Relaxed structures: I4/mmm In(110) on Pa-3 PdAs2(100)

13 cells of In(110) on 4 of PdAs2(100), with [1-1-5] along [010]; the film is strained by +0.8% and −0.1% in the plane and −0.4% along its normal. The learned potential PET-MAD placed the film on the substrate, for up to three pairs of terminations. DFT then relaxed up to 6 Å on each side of the interface, with the rest of the substrate held and the rest of the film rigid, and the same atoms of each slab alone.

The interface (As64In65Pd32), relaxed in r2SCAN+rVV10:
161
Lattice="12.0201 0 0 0 12.0201 0 0 0 35.84" pbc="T T F"
As 5.234 0.868 7.015
As 11.244 0.868 7.015
As 3.777 3.872 7.013
As 9.787 3.872 7.013
As 5.234 6.878 7.015
As 11.244 6.878 7.015
As 3.777 9.882 7.013
As 9.787 9.882 7.013
Pd 3.049 0.061 7.768
Pd 9.059 0.061 7.768
Pd 5.965 3.07 7.766
Pd 11.975 3.07 7.766
Pd 3.049 6.071 7.768
Pd 9.059 6.071 7.768
Pd 5.965 9.08 7.766
Pd 11.975 9.08 7.766
As 2.318 2.389 8.241
As 8.328 2.389 8.241
As 0.685 5.396 8.241
As 6.695 5.396 8.241
As 2.318 8.399 8.241
As 8.328 8.399 8.241
As 0.685 11.406 8.241
As 6.695 11.406 8.241
As 5.302 2.295 9.997
As 11.312 2.295 9.997
As 3.713 5.301 10.001
As 9.723 5.301 10.001
As 5.302 8.305 9.997
As 11.312 8.305 9.997
As 3.713 11.311 10.001
As 9.723 11.311 10.001
Pd 2.995 2.997 10.669
Pd 9.005 2.997 10.669
Pd 0.011 6.003 10.671
Pd 6.021 6.003 10.671
Pd 2.995 9.007 10.669
Pd 9.005 9.007 10.669
Pd 0.011 12.013 10.671
Pd 6.021 12.013 10.671
As 2.297 0.705 11.353
As 8.307 0.705 11.353
As 0.71 3.709 11.352
As 6.72 3.709 11.352
As 2.297 6.715 11.353
As 8.307 6.715 11.353
As 0.71 9.719 11.352
As 6.72 9.719 11.352
As 5.322 0.685 12.986
As 11.335 0.676 12.984
As 3.695 3.682 12.98
As 9.705 3.682 12.982
As 5.324 6.694 12.979
As 11.335 6.686 12.984
As 3.693 9.704 12.979
As 9.707 9.695 12.977
Pd 12.015 2.978 13.649
Pd 3.015 5.988 13.639
Pd 6.004 9 13.648
Pd 6.003 2.987 13.663
Pd 9.027 5.986 13.662
Pd 12.013 8.991 13.657
Pd 3.011 12.01 13.661
Pd 9.024 11.998 13.658
As 2.29 2.281 14.337
As 8.301 2.273 14.329
As 0.723 5.273 14.324
As 6.732 5.279 14.318
As 2.29 8.281 14.316
As 8.302 8.285 14.315
As 0.717 11.287 14.334
As 6.723 11.295 14.332
As 11.334 2.297 16.009
As 3.698 5.34 15.987
As 9.739 5.32 16.05
As 11.326 8.302 16.024
As 5.313 8.357 16.01
As 9.729 11.321 16.026
As 3.715 11.376 16.039
As 5.301 2.352 16.067
Pd 6.021 0.043 16.641
Pd 2.979 3.041 16.641
Pd 9.031 3.014 16.63
Pd 0.045 6.012 16.624
Pd 6 6.054 16.606
Pd 9.022 9.017 16.619
Pd 3.008 9.057 16.59
Pd 0.019 12.014 16.649
As 8.292 0.766 17.325
As 6.799 3.834 17.3
As 8.257 6.782 17.312
As 0.743 9.751 17.337
As 6.771 9.793 17.314
As 2.258 0.791 17.374
As 0.708 3.752 17.396
As 2.313 6.805 17.368
In 10.27 3.034 19.037
In 4.618 6.422 19.003
In 9.968 9.234 19.143
In 3.532 10.061 19.074
In 5.469 0.927 19.16
In 11.552 0.236 19.3
In 3.137 3.785 19.264
In 11.669 5.803 19.316
In 6.224 8.91 19.826
In 8.388 11.748 19.83
In 0.841 8.551 19.885
In 6.598 3.82 19.978
In 8.6 6.371 19.956
In 2.623 0.846 20.178
In 0.324 2.557 21.571
In 1.644 5.459 21.683
In 9.478 4.142 21.802
In 3.495 8.041 21.763
In 1.255 10.739 21.78
In 5.147 11.09 21.846
In 6.231 6.29 21.93
In 7.306 1.609 21.955
In 4.333 3.411 22.039
In 10.85 7.422 21.959
In 8.187 9.204 21.991
In 10.258 11.942 22.11
In 0.359 0.356 24.225
In 4.982 1.28 24.225
In 9.605 2.205 24.225
In 2.208 3.13 24.225
In 6.832 4.054 24.225
In 11.455 4.979 24.225
In 4.058 5.903 24.225
In 8.681 6.828 24.225
In 1.284 7.753 24.225
In 5.907 8.677 24.225
In 10.53 9.602 24.225
In 3.133 10.527 24.225
In 7.756 11.451 24.225
In 2.672 0.813 26.549
In 7.295 1.737 26.549
In 11.918 2.662 26.549
In 4.521 3.587 26.549
In 9.144 4.511 26.549
In 1.747 5.436 26.549
In 6.37 6.36 26.549
In 10.993 7.285 26.549
In 3.596 8.21 26.549
In 8.22 9.134 26.549
In 0.823 10.059 26.549
In 5.446 10.983 26.549
In 10.069 11.908 26.549
In 0.36 0.354 28.875
In 4.984 1.279 28.875
In 9.607 2.204 28.875
In 2.21 3.128 28.875
In 6.833 4.053 28.875
In 11.456 4.977 28.875
In 4.059 5.902 28.875
In 8.682 6.827 28.875
In 1.285 7.751 28.875
In 5.908 8.676 28.875
In 10.531 9.601 28.875
In 3.134 10.525 28.875
In 7.758 11.45 28.875

The strained slab of I4/mmm In(110) alone (In65), relaxed in r2SCAN+rVV10:
65
Lattice="12.0201 0 0 0 12.0201 0 0 0 22.4" pbc="T T F"
In 0.33 0.283 6.437
In 4.959 1.206 6.432
In 9.582 2.13 6.434
In 2.188 3.058 6.437
In 6.81 3.98 6.435
In 11.43 4.906 6.444
In 4.029 5.831 6.44
In 8.655 6.752 6.44
In 1.25 7.682 6.444
In 5.875 8.6 6.435
In 10.498 9.529 6.439
In 3.099 10.457 6.436
In 7.724 11.372 6.429
In 2.656 0.753 8.79
In 7.275 1.666 8.787
In 11.901 2.594 8.791
In 4.509 3.522 8.791
In 9.123 4.441 8.794
In 1.729 5.37 8.796
In 6.35 6.296 8.791
In 10.968 7.221 8.797
In 3.572 8.148 8.791
In 8.191 9.071 8.791
In 0.797 10.001 8.795
In 5.42 10.918 8.788
In 10.041 11.844 8.789
In 0.394 0.306 11.21
In 5.017 1.23 11.21
In 9.64 2.155 11.21
In 2.243 3.08 11.21
In 6.866 4.004 11.21
In 11.489 4.929 11.21
In 4.092 5.854 11.21
In 8.715 6.778 11.21
In 1.318 7.703 11.21
In 5.941 8.627 11.21
In 10.564 9.552 11.21
In 3.167 10.477 11.21
In 7.79 11.401 11.21
In 2.706 0.763 13.534
In 7.329 1.687 13.534
In 11.952 2.612 13.534
In 4.555 3.537 13.534
In 9.178 4.461 13.534
In 1.781 5.386 13.534
In 6.405 6.311 13.534
In 11.028 7.235 13.534
In 3.631 8.16 13.534
In 8.254 9.084 13.534
In 0.857 10.009 13.534
In 5.48 10.934 13.534
In 10.103 11.858 13.534
In 0.395 0.304 15.86
In 5.018 1.229 15.86
In 9.641 2.154 15.86
In 2.244 3.078 15.86
In 6.867 4.003 15.86
In 11.49 4.928 15.86
In 4.093 5.852 15.86
In 8.716 6.777 15.86
In 1.319 7.702 15.86
In 5.942 8.626 15.86
In 10.566 9.551 15.86
In 3.169 10.475 15.86
In 7.792 11.4 15.86
